Relaxed point defects in NbCu5Ba4Sm2O14 (P4/mbm)

Each is one defect in a periodic cell, named by the atoms that it adds and removes. Nearby atoms may have rearranged, and its site needn't be the most stable one. Unless it was free, the lattice is the bulk crystal's, which may come from another functional.

One interstitial O atom (Ba16Cu20Nb4O57Sm8), relaxed in r2SCAN with the lattice free:
105
Lattice="5.51 -5.51 0 -0.0174 -11.0374 0 -0.0436 -27.5935 -23.9422" pbc="T T T"
O 2.698 -35.873 -21.982
O -0.052 -33.112 -21.982
O 2.715 -30.344 -21.982
O -0.043 -27.594 -21.981
Ba 5.461 -35.863 -21.548
Ba 2.707 -33.109 -21.547
Ba 5.47 -30.344 -21.541
Ba 2.715 -27.59 -21.54
Cu 5.456 -38.624 -19.527
Cu 2.701 -35.869 -19.525
Cu 2.712 -30.347 -19.527
Cu -0.043 -27.593 -19.525
O 4.075 -37.25 -19.364
O 1.327 -34.488 -19.364
O 4.088 -34.49 -19.383
O 1.326 -31.727 -19.38
O 4.086 -31.729 -19.364
O 1.338 -28.967 -19.364
O 4.097 -28.971 -19.362
O 1.334 -26.209 -19.353
Sm 2.706 -33.108 -17.894
Sm -0.048 -30.354 -17.894
Sm 5.469 -30.343 -17.869
Sm 2.717 -27.591 -17.869
O 4.09 -31.726 -16.393
O 1.33 -28.973 -16.393
O 4.091 -28.965 -16.397
O 1.34 -26.214 -16.361
O 4.099 -26.204 -16.393
O 1.342 -23.455 -16.393
O 4.1 -23.447 -16.422
O 1.348 -20.695 -16.405
Cu 5.463 -33.107 -16.219
Cu 2.716 -30.344 -16.214
Cu 5.47 -27.59 -16.214
Cu 2.723 -24.827 -16.219
Ba 2.707 -22.054 -14.272
Ba -0.013 -19.334 -14.272
Ba 2.691 -27.565 -14.19
Ba -0.015 -24.859 -14.19
O 5.456 -27.605 -13.768
O 2.828 -24.722 -13.77
O 5.375 -22.175 -13.77
O 2.748 -19.293 -13.768
Cu 5.47 -27.59 -11.976
O 1.338 -26.212 -11.976
Cu 2.663 -24.887 -11.976
Cu 2.734 -19.307 -11.976
Cu 0.03 -16.5 -11.976
O 5.456 -27.605 -10.184
O 2.828 -24.722 -10.182
O 5.375 -22.175 -10.182
O 2.748 -19.292 -10.184
Ba 2.708 -16.528 -9.762
Ba 0.002 -13.822 -9.762
Ba 2.707 -22.054 -9.681
Ba -0.013 -19.334 -9.681
Cu 5.48 -22.07 -7.734
Cu 2.734 -19.306 -7.738
Cu 5.487 -16.553 -7.738
Cu 2.74 -13.79 -7.734
O 4.108 -20.689 -7.559
O 1.348 -17.936 -7.559
O 4.109 -17.928 -7.555
O 1.357 -15.177 -7.591
O 4.116 -15.167 -7.559
O 1.359 -12.417 -7.559
O 4.1 -23.447 -7.53
O 1.348 -20.695 -7.548
Sm 5.486 -19.306 -6.083
Sm 2.734 -16.554 -6.083
Sm 2.741 -11.033 -6.059
Sm -0.013 -8.279 -6.058
O 4.114 -17.934 -4.59
O 1.352 -15.171 -4.599
O 4.11 -15.175 -4.589
O 1.362 -12.413 -4.588
O 4.123 -12.414 -4.569
O 1.36 -9.653 -4.572
O 4.121 -9.654 -4.588
O 1.373 -6.892 -4.589
Cu 5.491 -16.549 -4.425
Cu 2.736 -13.794 -4.427
Cu 2.747 -8.273 -4.425
Cu -0.008 -5.518 -4.427
Ba 5.488 -19.307 -2.412
Ba 2.733 -16.552 -2.412
Ba 5.496 -13.788 -2.404
Ba 2.742 -11.034 -2.406
O 5.488 -16.552 -1.971
O 2.737 -13.793 -1.971
O 2.745 -8.275 -1.971
O -0.003 -5.515 -1.971
O 4.405 -14.881 -0.004
O 3.832 -12.123 -0.008
Nb -0.006 -11.03 -0.005
Nb 5.488 -11.035 -0.005
O 1.652 -9.945 -0.008
O 4.414 -9.362 -0.006
Nb 2.752 -8.262 -0.005
O 1.078 -7.187 -0.004
O 3.84 -6.606 -0.002
O 1.662 -4.425 -0.002
Nb 2.747 -2.768 -0.005
O 1.087 -1.668 -0.006
